Relaxed structures from a DFT study of the Ti vacancy on Si-terminated C54 TiSi2(111)

They can include metastable forms and reference structures, such as a clean host or a free molecule. Learned potentials proposed many of the starting structures, and made any amorphous part.

A slab (Si60Ti29), relaxed in r2SCAN with the first 36 atoms held:
89
Lattice="7.1574 9.4709 0 -7.1147 9.4709 0 0 0 24" pbc="T T F"
Ti -1.157 2.704 6.5
Ti -4.715 7.44 6.5
Ti 0.043 7.44 6.5
Ti 4.8 7.44 6.5
Ti -3.515 12.175 6.5
Ti 1.243 12.175 6.5
Si 0.065 4.914 6.825
Si -3.492 9.65 6.825
Si 1.265 9.65 6.825
Si 6.023 9.65 6.825
Si -2.292 14.385 6.825
Si 2.465 14.385 6.825
Si 1.244 2.096 7.755
Si -2.313 6.831 7.755
Si 2.444 6.831 7.755
Si -1.113 11.567 7.755
Si 3.644 11.567 7.755
Si 0.087 16.302 7.755
Si -2.38 4.328 8.034
Si 2.377 4.328 8.034
Si -5.937 9.064 8.034
Si -1.18 9.064 8.034
Si 3.577 9.064 8.034
Si 0.02 13.799 8.034
Si -0.001 6.245 8.963
Si -3.559 10.981 8.963
Si 1.199 10.981 8.963
Si 5.956 10.981 8.963
Si -2.359 15.716 8.963
Si 2.399 15.716 8.963
Ti 0.021 3.72 9.289
Ti -3.536 8.455 9.289
Ti 1.221 8.455 9.289
Ti 5.979 8.455 9.289
Ti -2.336 13.191 9.289
Ti 2.421 13.191 9.289
Ti -2.371 5.649 10.213
Ti 2.367 5.654 10.213
Ti -5.941 10.388 10.213
Ti -1.173 10.383 10.204
Ti 3.576 10.38 10.213
Ti 0.014 15.12 10.201
Si 3.6 7.836 10.435
Si -4.705 12.579 10.45
Si -1.116 7.823 10.476
Si 0.053 12.578 10.471
Si 4.818 12.575 10.481
Si 1.255 17.311 10.469
Si 0.055 5.082 11.502
Si -3.53 9.793 11.504
Si 1.262 9.821 11.54
Si 6 9.787 11.501
Si -2.326 14.522 11.486
Si 2.437 14.534 11.497
Si 2.375 12.049 11.725
Si -0.048 2.559 11.78
Si -3.597 7.276 11.755
Si 1.213 7.333 11.848
Si -2.4 12.007 11.764
Si -1.184 16.746 11.765
Si -1.298 9.199 12.427
Si -2.389 4.446 12.54
Si 2.34 4.414 12.504
Si 3.644 9.117 12.497
Si -5.959 9.18 12.516
Si 0.002 13.933 12.515
Ti -1.206 6.686 13.109
Ti -0.041 11.417 13.127
Ti 4.743 11.387 13.133
Ti 3.588 6.63 13.166
Ti -4.753 11.393 13.162
Ti 1.217 16.135 13.155
Ti 0.008 3.946 13.941
Ti -3.516 8.588 13.929
Ti 5.968 8.618 13.921
Ti 2.39 13.284 13.908
Ti -2.379 13.369 13.894
Si 2.227 10.678 14.019
Si 1.153 6.388 14.118
Si -0.071 1.456 14.231
Si -3.6 6.091 14.194
Si -1.189 15.62 14.232
Si -2.409 10.902 14.275
Si -0.892 9.115 14.673
Si 2.426 4.498 14.843
Si 3.638 9.061 14.849
Si -2.352 4.127 14.886
Si -5.852 9.034 14.855
Si 0.07 13.697 14.862

A slab (Si60Ti29), relaxed in r2SCAN with the first 36 atoms held:
89
Lattice="7.1574 9.4709 0 -7.1147 9.4709 0 0 0 24" pbc="T T F"
Ti -1.157 2.704 6.5
Ti -4.715 7.44 6.5
Ti 0.043 7.44 6.5
Ti 4.8 7.44 6.5
Ti -3.515 12.175 6.5
Ti 1.243 12.175 6.5
Si 0.065 4.914 6.825
Si -3.492 9.65 6.825
Si 1.265 9.65 6.825
Si 6.023 9.65 6.825
Si -2.292 14.385 6.825
Si 2.465 14.385 6.825
Si 1.244 2.096 7.755
Si -2.313 6.831 7.755
Si 2.444 6.831 7.755
Si -1.113 11.567 7.755
Si 3.644 11.567 7.755
Si 0.087 16.302 7.755
Si -2.38 4.328 8.034
Si 2.377 4.328 8.034
Si -5.937 9.064 8.034
Si -1.18 9.064 8.034
Si 3.577 9.064 8.034
Si 0.02 13.799 8.034
Si -0.001 6.245 8.963
Si -3.559 10.981 8.963
Si 1.199 10.981 8.963
Si 5.956 10.981 8.963
Si -2.359 15.716 8.963
Si 2.399 15.716 8.963
Ti 0.021 3.72 9.289
Ti -3.536 8.455 9.289
Ti 1.221 8.455 9.289
Ti 5.979 8.455 9.289
Ti -2.336 13.191 9.289
Ti 2.421 13.191 9.289
Ti -2.373 5.655 10.205
Ti 2.378 5.652 10.21
Ti -5.943 10.381 10.214
Ti -1.179 10.384 10.201
Ti 3.579 10.382 10.211
Ti 0.025 15.118 10.203
Si -4.709 12.573 10.439
Si -1.109 7.826 10.487
Si 3.595 7.844 10.498
Si 0.057 12.573 10.47
Si 4.82 12.579 10.482
Si 1.259 17.31 10.472
Si 0.053 5.072 11.498
Si -3.55 9.791 11.507
Si 1.238 9.817 11.526
Si 6.003 9.802 11.499
Si -2.297 14.498 11.47
Si 2.445 14.528 11.503
Si 2.362 12.039 11.715
Si -0.03 2.562 11.786
Si -3.59 7.276 11.763
Si 1.181 7.289 11.835
Si -2.401 12 11.766
Si -1.179 16.753 11.773
Si -1.314 9.216 12.43
Si 2.355 4.392 12.471
Si -2.37 4.474 12.524
Si -5.993 9.177 12.516
Si 0.011 13.928 12.516
Si 3.697 9.145 12.582
Ti 3.63 6.599 13.071
Ti -1.196 6.705 13.126
Ti -0.036 11.409 13.132
Ti 4.737 11.438 13.072
Ti -4.777 11.39 13.163
Ti 1.216 16.138 13.163
Ti 0.054 4.002 13.934
Ti -3.538 8.595 13.938
Ti 5.897 8.624 13.947
Ti 2.417 13.232 13.914
Ti -2.367 13.367 13.891
Si 2.301 10.602 14.014
Si -0.133 1.478 14.239
Si -3.602 6.089 14.187
Si 1.23 6.694 14.23
Si -1.174 15.611 14.231
Si -2.433 10.915 14.275
Si -0.915 9.126 14.675
Si 2.438 4.604 14.789
Si 3 8.468 14.81
Si -2.316 4.14 14.866
Si -5.896 9.055 14.85
Si 0.096 13.699 14.86

A slab (Si60Ti29), relaxed in r2SCAN with the first 36 atoms held:
89
Lattice="7.1574 9.4709 0 -7.1147 9.4709 0 0 0 24" pbc="T T F"
Ti -1.157 2.704 6.5
Ti -4.715 7.44 6.5
Ti 0.043 7.44 6.5
Ti 4.8 7.44 6.5
Ti -3.515 12.175 6.5
Ti 1.243 12.175 6.5
Si 0.065 4.914 6.825
Si -3.492 9.65 6.825
Si 1.265 9.65 6.825
Si 6.023 9.65 6.825
Si -2.292 14.385 6.825
Si 2.465 14.385 6.825
Si 1.244 2.096 7.755
Si -2.313 6.831 7.755
Si 2.444 6.831 7.755
Si -1.113 11.567 7.755
Si 3.644 11.567 7.755
Si 0.087 16.302 7.755
Si -2.38 4.328 8.034
Si 2.377 4.328 8.034
Si -5.937 9.064 8.034
Si -1.18 9.064 8.034
Si 3.577 9.064 8.034
Si 0.02 13.799 8.034
Si -0.001 6.245 8.963
Si -3.559 10.981 8.963
Si 1.199 10.981 8.963
Si 5.956 10.981 8.963
Si -2.359 15.716 8.963
Si 2.399 15.716 8.963
Ti 0.021 3.72 9.289
Ti -3.536 8.455 9.289
Ti 1.221 8.455 9.289
Ti 5.979 8.455 9.289
Ti -2.336 13.191 9.289
Ti 2.421 13.191 9.289
Ti -2.374 5.659 10.207
Ti 2.379 5.662 10.226
Ti -5.941 10.389 10.208
Ti -1.185 10.387 10.185
Ti 3.587 10.379 10.219
Ti 0.026 15.111 10.204
Si -4.712 12.58 10.437
Si -1.114 7.834 10.478
Si 3.6 7.858 10.517
Si 0.057 12.565 10.474
Si 4.825 12.572 10.48
Si 1.256 17.314 10.451
Si 0.052 5.087 11.49
Si -3.513 9.79 11.492
Si 1.258 9.796 11.529
Si 5.992 9.801 11.508
Si -2.308 14.501 11.465
Si 2.43 14.534 11.504
Si 2.374 12.023 11.735
Si -0.025 2.568 11.794
Si -3.606 7.287 11.752
Si -2.386 12.001 11.768
Si -1.172 16.724 11.775
Si 1.205 7.322 11.866
Si -1.253 9.209 12.448
Si 2.352 4.367 12.497
Si -2.405 4.465 12.506
Si -5.97 9.165 12.486
Si 0.016 13.914 12.505
Si 3.657 9.143 12.701
Ti 3.598 6.597 13.063
Ti -1.239 6.684 13.097
Ti -4.753 11.354 13.131
Ti -0.028 11.396 13.138
Ti 4.733 11.452 13.108
Ti 1.194 16.141 13.171
Ti 0.062 4.044 13.938
Ti -3.519 8.617 13.911
Ti 6 8.657 13.887
Ti 2.402 13.267 13.915
Ti -2.386 13.401 13.891
Si 2.318 10.668 14.104
Si -0.112 1.53 14.233
Si -3.639 6.129 14.189
Si 1.152 6.814 14.243
Si -2.434 10.947 14.297
Si -1.266 15.693 14.295
Si -2.313 4.231 14.845
Si 2.411 4.83 14.785
Si -5.864 9.101 14.824
Si -1.056 9.08 14.798
Si 0.07 13.798 14.843
Si 1.209 8.982 15.412

A slab (Si60Ti29), relaxed in r2SCAN with the first 36 atoms held:
89
Lattice="7.1574 9.4709 0 -7.1147 9.4709 0 0 0 24" pbc="T T F"
Ti -1.157 2.704 6.5
Ti -4.715 7.44 6.5
Ti 0.043 7.44 6.5
Ti 4.8 7.44 6.5
Ti -3.515 12.175 6.5
Ti 1.243 12.175 6.5
Si 0.065 4.914 6.825
Si -3.492 9.65 6.825
Si 1.265 9.65 6.825
Si 6.023 9.65 6.825
Si -2.292 14.385 6.825
Si 2.465 14.385 6.825
Si 1.244 2.096 7.755
Si -2.313 6.831 7.755
Si 2.444 6.831 7.755
Si -1.113 11.567 7.755
Si 3.644 11.567 7.755
Si 0.087 16.302 7.755
Si -2.38 4.328 8.034
Si 2.377 4.328 8.034
Si -5.937 9.064 8.034
Si -1.18 9.064 8.034
Si 3.577 9.064 8.034
Si 0.02 13.799 8.034
Si -0.001 6.245 8.963
Si -3.559 10.981 8.963
Si 1.199 10.981 8.963
Si 5.956 10.981 8.963
Si -2.359 15.716 8.963
Si 2.399 15.716 8.963
Ti 0.021 3.72 9.289
Ti -3.536 8.455 9.289
Ti 1.221 8.455 9.289
Ti 5.979 8.455 9.289
Ti -2.336 13.191 9.289
Ti 2.421 13.191 9.289
Ti -2.361 5.649 10.217
Ti 2.374 5.647 10.203
Ti -5.936 10.39 10.207
Ti -1.165 10.37 10.231
Ti 3.574 10.374 10.206
Ti 0.011 15.127 10.192
Si 3.594 7.833 10.428
Si -4.702 12.571 10.453
Si 0.049 12.582 10.502
Si 4.812 12.571 10.459
Si 1.256 17.318 10.459
Si -1.116 7.846 10.56
Si 0.065 5.058 11.481
Si -3.485 9.767 11.515
Si 5.992 9.786 11.492
Si -2.321 14.532 11.487
Si 2.428 14.537 11.486
Si 1.233 9.793 11.573
Si -3.588 7.264 11.744
Si 2.367 12.033 11.715
Si -1.184 16.755 11.739
Si -0.06 2.554 11.757
Si -2.402 12.016 11.758
Si 1.218 7.306 11.862
Si -2.43 4.409 12.51
Si 2.35 4.43 12.481
Si 3.631 9.113 12.483
Si -5.948 9.19 12.503
Si 0.032 13.978 12.597
Si -1.207 9.148 12.739
Ti -1.218 6.586 13.059
Ti -4.77 11.408 13.104
Ti 4.738 11.375 13.135
Ti -0.016 11.479 13.085
Ti 1.232 16.186 13.104
Ti 3.592 6.631 13.18
Ti 0.013 3.91 13.919
Ti -3.575 8.57 13.904
Ti 5.965 8.577 13.905
Ti -2.386 13.344 13.934
Ti 2.37 13.306 13.898
Si 2.243 10.696 13.999
Si 1.126 6.403 14.145
Si -0.078 1.419 14.198
Si -3.594 6.096 14.208
Si -2.44 10.816 14.167
Si -1.115 15.542 14.207
Si -2.341 4.149 14.849
Si 2.407 4.51 14.818
Si 3.629 9.052 14.83
Si -5.871 9.002 14.852
Si 0.057 13.55 15.015
Si -1.13 11.721 15.772

A slab (Si60Ti29), relaxed in r2SCAN with the first 36 atoms held:
89
Lattice="7.1574 9.4709 0 -7.1147 9.4709 0 0 0 24" pbc="T T F"
Ti -1.157 2.704 6.5
Ti -4.715 7.44 6.5
Ti 0.043 7.44 6.5
Ti 4.8 7.44 6.5
Ti -3.515 12.175 6.5
Ti 1.243 12.175 6.5
Si 0.065 4.914 6.825
Si -3.492 9.65 6.825
Si 1.265 9.65 6.825
Si 6.023 9.65 6.825
Si -2.292 14.385 6.825
Si 2.465 14.385 6.825
Si 1.244 2.096 7.755
Si -2.313 6.831 7.755
Si 2.444 6.831 7.755
Si -1.113 11.567 7.755
Si 3.644 11.567 7.755
Si 0.087 16.302 7.755
Si -2.38 4.328 8.034
Si 2.377 4.328 8.034
Si -5.937 9.064 8.034
Si -1.18 9.064 8.034
Si 3.577 9.064 8.034
Si 0.02 13.799 8.034
Si -0.001 6.245 8.963
Si -3.559 10.981 8.963
Si 1.199 10.981 8.963
Si 5.956 10.981 8.963
Si -2.359 15.716 8.963
Si 2.399 15.716 8.963
Ti 0.021 3.72 9.289
Ti -3.536 8.455 9.289
Ti 1.221 8.455 9.289
Ti 5.979 8.455 9.289
Ti -2.336 13.191 9.289
Ti 2.421 13.191 9.289
Ti 2.379 5.646 10.207
Ti -2.387 5.665 10.217
Ti -5.947 10.392 10.186
Ti -1.173 10.373 10.227
Ti 3.574 10.386 10.209
Ti 0.023 15.122 10.208
Si 4.809 12.582 10.434
Si -5.881 7.835 10.453
Si 3.617 7.84 10.462
Si -1.152 7.856 10.518
Si -4.703 12.571 10.472
Si 0.061 12.582 10.513
Si 0.043 5.037 11.473
Si -3.548 9.817 11.464
Si 1.247 9.784 11.493
Si 5.978 9.792 11.504
Si -2.319 14.536 11.509
Si 2.444 14.568 11.48
Si -2.38 12.035 11.748
Si -1.196 16.751 11.746
Si -0.047 2.534 11.76
Si -3.537 7.332 11.848
Si 1.186 7.257 11.789
Si 2.368 12.03 11.776
Si -6.034 9.211 12.407
Si -2.44 4.402 12.482
Si 2.36 4.456 12.498
Si 3.541 9.176 12.505
Si 0.04 13.946 12.64
Si -1.104 9.121 12.709
Ti -1.183 6.578 13.12
Ti -4.802 11.404 13.1
Ti 0.024 11.414 13.091
Ti 1.203 16.193 13.06
Ti 3.584 6.663 13.19
Ti 4.757 11.394 13.165
Ti -0.021 3.904 13.884
Ti 6.002 8.557 13.93
Ti 1.223 8.666 13.901
Ti 2.388 13.457 13.934
Si -2.503 10.698 13.974
Ti -2.376 13.281 13.96
Si -3.627 6.426 14.146
Si 2.319 10.96 14.23
Si -1.104 15.49 14.198
Si -0.056 1.421 14.253
Si 1.082 6.228 14.308
Si -5.659 9.105 14.662
Si 2.409 4.339 14.844
Si -2.331 4.548 14.811
Si 3.664 9.067 14.841
Si 0.043 13.401 15.062
Si -1.128 11.483 15.643

A slab (Si60Ti29), relaxed in r2SCAN with the first 36 atoms held:
89
Lattice="7.1574 9.4709 0 -7.1147 9.4709 0 0 0 24" pbc="T T F"
Ti -1.157 2.704 6.5
Ti -4.715 7.44 6.5
Ti 0.043 7.44 6.5
Ti 4.8 7.44 6.5
Ti -3.515 12.175 6.5
Ti 1.243 12.175 6.5
Si 0.065 4.914 6.825
Si -3.492 9.65 6.825
Si 1.265 9.65 6.825
Si 6.023 9.65 6.825
Si -2.292 14.385 6.825
Si 2.465 14.385 6.825
Si 1.244 2.096 7.755
Si -2.313 6.831 7.755
Si 2.444 6.831 7.755
Si -1.113 11.567 7.755
Si 3.644 11.567 7.755
Si 0.087 16.302 7.755
Si -2.38 4.328 8.034
Si 2.377 4.328 8.034
Si -5.937 9.064 8.034
Si -1.18 9.064 8.034
Si 3.577 9.064 8.034
Si 0.02 13.799 8.034
Si -0.001 6.245 8.963
Si -3.559 10.981 8.963
Si 1.199 10.981 8.963
Si 5.956 10.981 8.963
Si -2.359 15.716 8.963
Si 2.399 15.716 8.963
Ti 0.021 3.72 9.289
Ti -3.536 8.455 9.289
Ti 1.221 8.455 9.289
Ti 5.979 8.455 9.289
Ti -2.336 13.191 9.289
Ti 2.421 13.191 9.289
Ti -2.372 5.648 10.204
Ti 2.376 5.644 10.213
Ti -5.947 10.39 10.213
Ti -1.186 10.385 10.201
Ti 3.586 10.384 10.213
Ti 0.017 15.124 10.213
Si -4.715 12.571 10.435
Si 1.252 17.315 10.449
Si -2.316 3.088 10.475
Si -1.147 7.843 10.472
Si 3.618 7.84 10.481
Si 0.056 12.576 10.469
Si 0.063 5.086 11.541
Si -3.526 9.787 11.486
Si 1.237 9.799 11.496
Si 6.012 9.818 11.502
Si -2.314 14.523 11.501
Si 2.428 14.528 11.504
Si 1.175 7.313 11.725
Si 0.013 2.598 11.848
Si -3.599 7.271 11.764
Si -2.382 12.011 11.766
Si 2.362 12.011 11.755
Si -1.205 16.766 11.781
Si -2.496 4.464 12.427
Si 2.445 4.382 12.498
Si -5.974 9.15 12.503
Si -1.198 9.198 12.516
Si 3.569 9.181 12.54
Si 0 13.916 12.516
Ti -1.241 6.682 13.128
Ti 3.544 6.652 13.134
Ti 4.752 11.421 13.109
Ti -4.725 11.366 13.167
Ti 0.018 11.4 13.156
Ti 1.205 16.13 13.162
Ti 1.19 8.549 13.908
Ti -3.579 8.634 13.893
Ti 5.966 8.682 13.941
Ti 2.442 13.324 13.93
Ti -2.345 13.353 13.921
Si 1.028 5.944 14.018
Si -0.047 1.653 14.118
Si 2.358 10.827 14.195
Si -2.388 10.884 14.234
Si -1.227 15.663 14.232
Si -3.609 6.167 14.275
Si -2.093 4.379 14.674
Si 2.442 4.329 14.85
Si -5.888 9.235 14.843
Si 3.606 8.863 14.886
Si -1.129 8.961 14.863
Si 0.107 13.77 14.856

A slab (Si60Ti29), relaxed in r2SCAN with the first 36 atoms held:
89
Lattice="7.1574 9.4709 0 -7.1147 9.4709 0 0 0 24" pbc="T T F"
Ti -1.157 2.704 6.5
Ti -4.715 7.44 6.5
Ti 0.043 7.44 6.5
Ti 4.8 7.44 6.5
Ti -3.515 12.175 6.5
Ti 1.243 12.175 6.5
Si 0.065 4.914 6.825
Si -3.492 9.65 6.825
Si 1.265 9.65 6.825
Si 6.023 9.65 6.825
Si -2.292 14.385 6.825
Si 2.465 14.385 6.825
Si 1.244 2.096 7.755
Si -2.313 6.831 7.755
Si 2.444 6.831 7.755
Si -1.113 11.567 7.755
Si 3.644 11.567 7.755
Si 0.087 16.302 7.755
Si -2.38 4.328 8.034
Si 2.377 4.328 8.034
Si -5.937 9.064 8.034
Si -1.18 9.064 8.034
Si 3.577 9.064 8.034
Si 0.02 13.799 8.034
Si -0.001 6.245 8.963
Si -3.559 10.981 8.963
Si 1.199 10.981 8.963
Si 5.956 10.981 8.963
Si -2.359 15.716 8.963
Si 2.399 15.716 8.963
Ti 0.021 3.72 9.289
Ti -3.536 8.455 9.289
Ti 1.221 8.455 9.289
Ti 5.979 8.455 9.289
Ti -2.336 13.191 9.289
Ti 2.421 13.191 9.289
Ti 2.385 5.638 10.227
Ti -2.389 5.657 10.186
Ti -5.944 10.401 10.217
Ti -1.178 10.381 10.207
Ti 3.58 10.387 10.208
Ti 0.017 15.121 10.209
Si 1.252 17.318 10.434
Si -2.324 3.1 10.452
Si -1.146 7.836 10.472
Si 3.618 7.847 10.513
Si -4.71 12.591 10.518
Si 0.06 12.575 10.463
Si 0.009 5.082 11.464
Si -3.514 9.773 11.473
Si 1.238 9.8 11.509
Si 6.001 9.833 11.48
Si -2.31 14.519 11.493
Si 2.42 14.527 11.504
Si 1.178 7.299 11.748
Si 2.361 12.015 11.747
Si 0.02 2.596 11.848
Si -3.604 7.269 11.76
Si -2.371 11.993 11.79
Si -1.189 16.766 11.776
Si -2.477 4.476 12.407
Si -5.997 9.138 12.482
Si -1.197 9.192 12.497
Si -0.016 13.912 12.506
Si 3.597 9.211 12.642
Si 2.453 4.386 12.708
Ti -1.244 6.669 13.1
Ti 3.582 6.678 13.088
Ti -4.74 11.313 13.121
Ti 4.76 11.458 13.06
Ti 0.026 11.399 13.19
Ti 1.2 16.13 13.166
Ti -3.579 8.639 13.884
Ti 5.945 8.722 13.934
Ti 2.444 13.292 13.93
Ti -2.335 13.402 13.902
Si 1.054 5.962 13.975
Ti 1.183 8.543 13.96
Si -0.07 1.691 14.146
Si 2.453 10.754 14.199
Si -1.239 15.696 14.229
Si -3.613 6.156 14.253
Si -2.475 10.964 14.308
Si -2.102 4.369 14.661
Si -1.148 9.075 14.843
Si -5.888 9.283 14.81
Si 0.105 13.802 14.841
Si 3.6 8.662 15.063
Si 2.436 6.739 15.642

A slab (Si60Ti29), relaxed in r2SCAN with the first 36 atoms held:
89
Lattice="7.1574 9.4709 0 -7.1147 9.4709 0 0 0 24" pbc="T T F"
Ti -1.157 2.704 6.5
Ti -4.715 7.44 6.5
Ti 0.043 7.44 6.5
Ti 4.8 7.44 6.5
Ti -3.515 12.175 6.5
Ti 1.243 12.175 6.5
Si 0.065 4.914 6.825
Si -3.492 9.65 6.825
Si 1.265 9.65 6.825
Si 6.023 9.65 6.825
Si -2.292 14.385 6.825
Si 2.465 14.385 6.825
Si 1.244 2.096 7.755
Si -2.313 6.831 7.755
Si 2.444 6.831 7.755
Si -1.113 11.567 7.755
Si 3.644 11.567 7.755
Si 0.087 16.302 7.755
Si -2.38 4.328 8.034
Si 2.377 4.328 8.034
Si -5.937 9.064 8.034
Si -1.18 9.064 8.034
Si 3.577 9.064 8.034
Si 0.02 13.799 8.034
Si -0.001 6.245 8.963
Si -3.559 10.981 8.963
Si 1.199 10.981 8.963
Si 5.956 10.981 8.963
Si -2.359 15.716 8.963
Si 2.399 15.716 8.963
Ti 0.021 3.72 9.289
Ti -3.536 8.455 9.289
Ti 1.221 8.455 9.289
Ti 5.979 8.455 9.289
Ti -2.336 13.191 9.289
Ti 2.421 13.191 9.289
Ti -2.383 5.659 10.201
Ti 2.383 5.656 10.213
Ti -5.946 10.393 10.2
Ti -1.176 10.387 10.205
Ti 3.585 10.378 10.233
Ti 0.022 15.113 10.212
Si -4.704 12.58 10.437
Si -2.331 3.107 10.479
Si -1.118 7.83 10.493
Si 3.616 7.863 10.534
Si 0.056 12.574 10.467
Si 1.25 17.316 10.457
Si 1.227 9.837 11.422
Si 0.045 5.04 11.481
Si -3.569 9.818 11.474
Si 6.022 9.814 11.493
Si -2.304 14.519 11.492
Si 2.423 14.527 11.503
Si -3.623 7.292 11.748
Si -0.001 2.56 11.791
Si 1.123 7.26 11.764
Si -2.372 12.008 11.794
Si 2.408 12.004 11.805
Si -1.184 16.746 11.775
Si -1.422 9.23 12.428
Si 2.355 4.399 12.483
Si -2.43 4.492 12.502
Si -5.97 9.184 12.491
Si 0.007 13.891 12.518
Si 3.731 9.234 12.719
Ti -1.235 6.68 13.059
Ti 3.552 6.669 13.089
Ti 4.817 11.494 13.103
Ti 0.038 11.347 13.166
Ti -4.749 11.388 13.16
Ti 1.189 16.151 13.16
Si 1.426 8.956 13.784
Ti 0.038 4.019 13.923
Ti -3.53 8.67 13.901
Ti 6.013 8.693 13.89
Ti -2.363 13.425 13.901
Ti 2.398 13.383 13.925
Si 1.116 6.554 14.117
Si -3.627 6.202 14.204
Si -0.08 1.539 14.271
Si 2.579 10.949 14.281
Si -2.412 10.99 14.312
Si -1.291 15.739 14.29
Si -0.959 9.116 14.698
Si -2.295 4.343 14.847
Si 2.436 4.662 14.804
Si -5.851 9.114 14.832
Si 0.068 13.862 14.865

A slab (Si60Ti29), relaxed in r2SCAN with the first 36 atoms held:
89
Lattice="7.1574 9.4709 0 -7.1147 9.4709 0 0 0 24" pbc="T T F"
Ti -1.157 2.704 6.5
Ti -4.715 7.44 6.5
Ti 0.043 7.44 6.5
Ti 4.8 7.44 6.5
Ti -3.515 12.175 6.5
Ti 1.243 12.175 6.5
Si 0.065 4.914 6.825
Si -3.492 9.65 6.825
Si 1.265 9.65 6.825
Si 6.023 9.65 6.825
Si -2.292 14.385 6.825
Si 2.465 14.385 6.825
Si 1.244 2.096 7.755
Si -2.313 6.831 7.755
Si 2.444 6.831 7.755
Si -1.113 11.567 7.755
Si 3.644 11.567 7.755
Si 0.087 16.302 7.755
Si -2.38 4.328 8.034
Si 2.377 4.328 8.034
Si -5.937 9.064 8.034
Si -1.18 9.064 8.034
Si 3.577 9.064 8.034
Si 0.02 13.799 8.034
Si -0.001 6.245 8.963
Si -3.559 10.981 8.963
Si 1.199 10.981 8.963
Si 5.956 10.981 8.963
Si -2.359 15.716 8.963
Si 2.399 15.716 8.963
Ti 0.021 3.72 9.289
Ti -3.536 8.455 9.289
Ti 1.221 8.455 9.289
Ti 5.979 8.455 9.289
Ti -2.336 13.191 9.289
Ti 2.421 13.191 9.289
Ti 2.384 5.643 10.21
Ti -2.368 5.665 10.213
Ti -5.943 10.388 10.205
Ti -1.177 10.373 10.228
Ti 3.575 10.383 10.233
Ti 0.015 15.121 10.198
Si -4.705 12.571 10.449
Si -2.336 3.113 10.476
Si 3.605 7.841 10.45
Si 0.046 12.574 10.469
Si 1.258 17.316 10.462
Si -1.113 7.851 10.552
Si 1.245 9.851 11.406
Si 0.063 5.042 11.475
Si -3.531 9.799 11.483
Si 6.014 9.806 11.499
Si -2.31 14.525 11.485
Si 2.435 14.529 11.494
Si -0.029 2.562 11.784
Si -3.617 7.284 11.754
Si 1.183 7.266 11.796
Si -2.389 12.01 11.77
Si 2.391 12.025 11.794
Si -1.183 16.764 11.751
Si 2.364 4.402 12.49
Si -2.406 4.465 12.518
Si -5.975 9.186 12.502
Si 3.703 9.152 12.496
Si 0.037 13.933 12.512
Si -1.355 9.223 12.732
Ti 3.591 6.649 13.135
Ti -1.189 6.654 13.052
Ti -4.761 11.389 13.139
Ti 0.014 11.415 13.092
Ti 4.743 11.428 13.134
Ti 1.231 16.159 13.164
Si 0.888 8.979 13.732
Ti 0.043 4.004 13.926
Ti 5.97 8.645 13.912
Ti -3.621 8.657 13.892
Ti -2.358 13.391 13.911
Ti 2.404 13.383 13.917
Si 1.155 6.564 14.144
Si -0.1 1.516 14.239
Si -3.563 6.189 14.232
Si -2.379 10.907 14.158
Si -1.194 15.656 14.212
Si 2.289 10.968 14.466
Si 2.44 4.608 14.816
Si -2.309 4.245 14.862
Si -5.9 9.09 14.855
Si 3.754 9.263 14.869
Si 0.082 13.757 14.865

A slab (Si60Ti29), relaxed in r2SCAN with the first 36 atoms held:
89
Lattice="7.1574 9.4709 0 -7.1147 9.4709 0 0 0 24" pbc="T T F"
Ti -1.157 2.704 6.5
Ti -4.715 7.44 6.5
Ti 0.043 7.44 6.5
Ti 4.8 7.44 6.5
Ti -3.515 12.175 6.5
Ti 1.243 12.175 6.5
Si 0.065 4.914 6.825
Si -3.492 9.65 6.825
Si 1.265 9.65 6.825
Si 6.023 9.65 6.825
Si -2.292 14.385 6.825
Si 2.465 14.385 6.825
Si 1.244 2.096 7.755
Si -2.313 6.831 7.755
Si 2.444 6.831 7.755
Si -1.113 11.567 7.755
Si 3.644 11.567 7.755
Si 0.087 16.302 7.755
Si -2.38 4.328 8.034
Si 2.377 4.328 8.034
Si -5.937 9.064 8.034
Si -1.18 9.064 8.034
Si 3.577 9.064 8.034
Si 0.02 13.799 8.034
Si -0.001 6.245 8.963
Si -3.559 10.981 8.963
Si 1.199 10.981 8.963
Si 5.956 10.981 8.963
Si -2.359 15.716 8.963
Si 2.399 15.716 8.963
Ti 0.021 3.72 9.289
Ti -3.536 8.455 9.289
Ti 1.221 8.455 9.289
Ti 5.979 8.455 9.289
Ti -2.336 13.191 9.289
Ti 2.421 13.191 9.289
Ti -2.369 5.656 10.214
Ti 2.371 5.651 10.223
Ti -5.939 10.386 10.198
Ti -1.176 10.39 10.189
Ti 3.592 10.39 10.222
Ti 0.014 15.11 10.209
Si 3.585 7.839 10.42
Si -2.321 3.11 10.491
Si -1.126 7.837 10.49
Si -4.695 12.575 10.497
Si 0.054 12.577 10.463
Si 1.251 17.307 10.467
Si 1.248 9.861 11.378
Si 0.048 5.048 11.549
Si -3.578 9.812 11.474
Si 6.066 9.798 11.503
Si -2.34 14.525 11.509
Si 2.429 14.522 11.492
Si -3.611 7.283 11.746
Si 1.09 7.288 11.728
Si -0.012 2.545 11.782
Si -2.365 12.001 11.784
Si 2.405 12.016 11.802
Si -1.186 16.731 11.761
Si 3.827 9.127 12.432
Si -1.409 9.256 12.425
Si 2.334 4.446 12.525
Si -2.428 4.476 12.528
Si -5.941 9.176 12.518
Si 0.011 13.882 12.531
Ti -1.243 6.724 13.041
Ti 0.076 11.316 13.149
Ti 1.215 16.132 13.145
Ti 3.555 6.679 13.161
Ti -4.716 11.401 13.163
Ti 4.773 11.419 13.154
Si 1.39 8.798 13.665
Ti 0.074 3.872 13.937
Ti -3.502 8.629 13.904
Ti 5.99 8.597 13.91
Ti -2.376 13.363 13.921
Ti 2.386 13.399 13.922
Si -0.063 1.416 14.225
Si -3.592 6.164 14.217
Si -1.234 15.622 14.206
Si -2.285 10.891 14.299
Si 2.415 11.035 14.483
Si -0.846 8.995 14.667
Si 2.411 4.345 14.817
Si 3.635 9.112 14.818
Si -2.251 4.318 14.876
Si -5.836 8.99 14.86
Si 0.074 13.748 14.888
